Relaxed point defects in TiC (P63/mmc)

Each is one defect in a periodic cell, named by the atoms that it adds and removes. Nearby atoms may have rearranged, and its site needn't be the most stable one. Unless it was free, the lattice is the bulk crystal's, which may come from another functional.

Cu in place of one Ti atom (C54CuTi53), relaxed in r2SCAN:
108
Lattice="-9.1441 0 0 4.5721 -7.919 0 0 0 15.4286" pbc="T T T"
Ti -4.57 -7.905 0.022
Ti -1.527 -7.914 0.002
Ti 1.532 -7.914 0.002
Ti -6.082 -5.285 0.022
Ti -3.057 -5.285 0.022
Ti 0.002 -5.277 0.001
Ti -7.618 -2.639 0.001
Ti -4.57 -2.645 0.002
Ti -1.521 -2.639 0.001
C -3.028 -7.048 1.253
C 0.002 -7.04 1.27
C 3.032 -7.049 1.252
C -4.57 -4.378 1.253
C -1.533 -4.405 1.279
C 1.538 -4.405 1.278
C -6.092 -1.757 1.27
C -3.048 -1.757 1.27
C 0.002 -1.745 1.278
Cu -4.57 -6.158 2.549
Ti -1.54 -6.162 2.484
Ti 1.545 -6.162 2.483
Ti -6.081 -3.532 2.483
Ti -3.058 -3.532 2.484
Ti 0.002 -3.518 2.496
Ti -7.624 -0.861 2.483
Ti -4.57 -0.879 2.483
Ti -1.516 -0.861 2.483
C -1.527 -7.915 3.855
C 1.531 -7.915 3.855
C -3.024 -5.266 3.86
C 0.003 -5.282 3.86
C 3.03 -5.266 3.859
C -7.615 -2.637 3.86
C -4.57 -2.644 3.855
C -1.525 -2.636 3.86
C 0.003 -0.022 3.859
Ti -4.57 -6.158 5.211
Ti -1.518 -6.165 5.226
Ti 1.522 -6.165 5.226
Ti -6.09 -3.511 5.226
Ti -3.049 -3.512 5.226
Ti 0.003 -3.518 5.221
Ti -7.61 -0.879 5.226
Ti -4.57 -0.879 5.221
Ti -1.53 -0.879 5.226
C -3.05 -7.035 6.443
C 0.002 -7.039 6.441
C 3.055 -7.035 6.443
C -4.57 -4.403 6.443
C -1.525 -4.4 6.437
C 1.53 -4.4 6.437
C -6.093 -1.758 6.441
C -3.046 -1.758 6.441
C 0.002 -1.755 6.437
Ti -4.57 -7.917 7.712
Ti -1.522 -7.917 7.717
Ti 1.527 -7.917 7.717
Ti -6.093 -5.279 7.712
Ti -3.047 -5.279 7.712
Ti 0.002 -5.278 7.714
Ti -7.618 -2.638 7.714
Ti -4.57 -2.639 7.717
Ti -1.521 -2.638 7.714
C -4.57 -6.158 8.985
C -1.521 -6.158 8.985
C 1.525 -6.158 8.985
C -6.094 -3.517 8.985
C -3.045 -3.518 8.985
C 0.002 -3.518 8.981
C -7.617 -0.88 8.985
C -4.57 -0.879 8.984
C -1.522 -0.88 8.985
Ti -3.045 -7.038 10.206
Ti 0.002 -7.038 10.202
Ti 3.05 -7.038 10.206
Ti -4.57 -4.398 10.206
Ti -1.522 -4.398 10.205
Ti 1.527 -4.398 10.205
Ti -6.094 -1.759 10.202
Ti -3.045 -1.759 10.202
Ti 0.002 -1.758 10.205
C -4.57 -7.918 11.575
C -1.523 -7.917 11.572
C 1.527 -7.917 11.573
C -6.094 -5.278 11.575
C -3.046 -5.278 11.575
C 0.002 -5.278 11.574
C -7.618 -2.638 11.574
C -4.57 -2.639 11.572
C -1.522 -2.638 11.574
Ti -3.047 -7.037 12.943
Ti 0.002 -7.032 12.936
Ti 3.052 -7.037 12.943
Ti -4.57 -4.4 12.943
Ti -1.524 -4.399 12.944
Ti 1.529 -4.399 12.944
Ti -6.099 -1.761 12.936
Ti -3.041 -1.761 12.936
Ti 0.002 -1.756 12.944
C -4.57 -6.158 14.174
C -1.519 -6.158 14.157
C 1.524 -6.158 14.157
C -6.095 -3.516 14.157
C -3.045 -3.516 14.157
C 0.002 -3.518 14.165
C -7.616 -0.881 14.157
C -4.57 -0.879 14.164
C -1.523 -0.881 14.157

Cu in place of one C atom (C53CuTi54), relaxed in r2SCAN:
108
Lattice="-9.1441 0 0 4.5721 -7.919 0 0 0 15.4286" pbc="T T T"
Ti -4.57 -7.918 0.019
Ti 0.002 -5.278 0.003
C -4.57 -4.374 1.25
C -6.073 -1.771 1.25
C -3.066 -1.77 1.25
C -3.046 -7.038 1.277
C 0.002 -7.035 1.268
C 3.051 -7.038 1.277
C -1.519 -4.4 1.268
C 1.524 -4.4 1.268
C 0.002 -1.758 1.277
Ti -4.57 -6.007 2.401
Ti -7.487 -0.954 2.401
Ti -1.652 -0.954 2.401
Ti -1.529 -6.162 2.488
Ti 1.533 -6.162 2.488
Ti -6.097 -3.52 2.484
Ti -3.042 -3.52 2.484
Ti 0.002 -3.51 2.488
Ti -4.57 -0.874 2.484
Cu -4.57 -7.918 3.858
C -6.061 -5.285 3.858
C -3.078 -5.285 3.858
C 0.003 -5.278 3.858
C -7.607 -2.606 3.858
C -4.57 -2.638 3.858
C -1.532 -2.607 3.858
C -6.116 -0.023 3.858
C -3.023 -0.023 3.858
Ti -1.529 -6.162 5.228
Ti 1.533 -6.162 5.228
Ti -6.097 -3.52 5.232
Ti -3.042 -3.52 5.232
Ti 0.002 -3.51 5.228
Ti -4.57 -0.874 5.232
Ti -4.57 -6.007 5.315
Ti -7.487 -0.954 5.315
Ti -1.652 -0.954 5.315
C -3.046 -7.038 6.439
C 0.002 -7.035 6.448
C 3.051 -7.038 6.439
C -1.519 -4.4 6.448
C 1.524 -4.4 6.448
C 0.002 -1.758 6.439
C -4.57 -4.374 6.466
C -6.073 -1.771 6.466
C -3.066 -1.77 6.466
Ti -4.57 -7.918 7.697
Ti -1.512 -7.909 7.737
Ti 1.516 -7.909 7.737
Ti -3.033 -5.274 7.737
Ti 0.002 -5.278 7.713
Ti 3.038 -5.274 7.737
Ti -1.519 -2.651 7.737
Ti 1.524 -2.651 7.737
Ti -4.57 -2.638 7.75
C -4.57 -6.157 8.992
C -1.523 -6.158 8.989
C 1.527 -6.158 8.989
C -6.096 -3.519 8.991
C -3.044 -3.519 8.991
C 0.002 -3.517 8.989
C -7.617 -0.879 8.992
C -4.57 -0.876 8.991
C -1.523 -0.879 8.992
Ti -3.047 -7.038 10.205
Ti 0.002 -7.034 10.212
Ti 3.051 -7.039 10.205
Ti -4.57 -4.402 10.209
Ti -1.518 -4.4 10.212
Ti 1.523 -4.4 10.212
Ti -6.097 -1.756 10.209
Ti -3.042 -1.757 10.209
Ti 0.002 -1.757 10.205
C -4.57 -7.918 11.572
C -1.519 -7.917 11.572
C 1.524 -7.917 11.572
C -6.095 -5.276 11.572
C -3.044 -5.276 11.572
C 0.002 -5.278 11.572
C -7.617 -2.641 11.572
C -4.569 -2.638 11.572
C -1.522 -2.641 11.572
Ti -3.047 -7.038 12.94
Ti 0.002 -7.034 12.933
Ti 3.052 -7.039 12.94
Ti -4.57 -4.402 12.935
Ti -1.518 -4.4 12.933
Ti 1.523 -4.4 12.933
Ti -6.097 -1.756 12.935
Ti -3.042 -1.757 12.935
Ti 0.002 -1.757 12.94
C -4.57 -6.157 14.153
C -1.522 -6.158 14.156
C 1.527 -6.158 14.156
C -6.096 -3.519 14.153
C -3.044 -3.519 14.153
C 0.002 -3.517 14.156
C -7.617 -0.879 14.153
C -4.57 -0.876 14.153
C -1.523 -0.879 14.152
Ti -1.512 -7.909 15.407
Ti 1.516 -7.909 15.407
Ti -3.033 -5.274 15.407
Ti 3.038 -5.274 15.407
Ti -1.519 -2.651 15.407
Ti 1.524 -2.651 15.407
Ti -4.57 -2.638 15.394
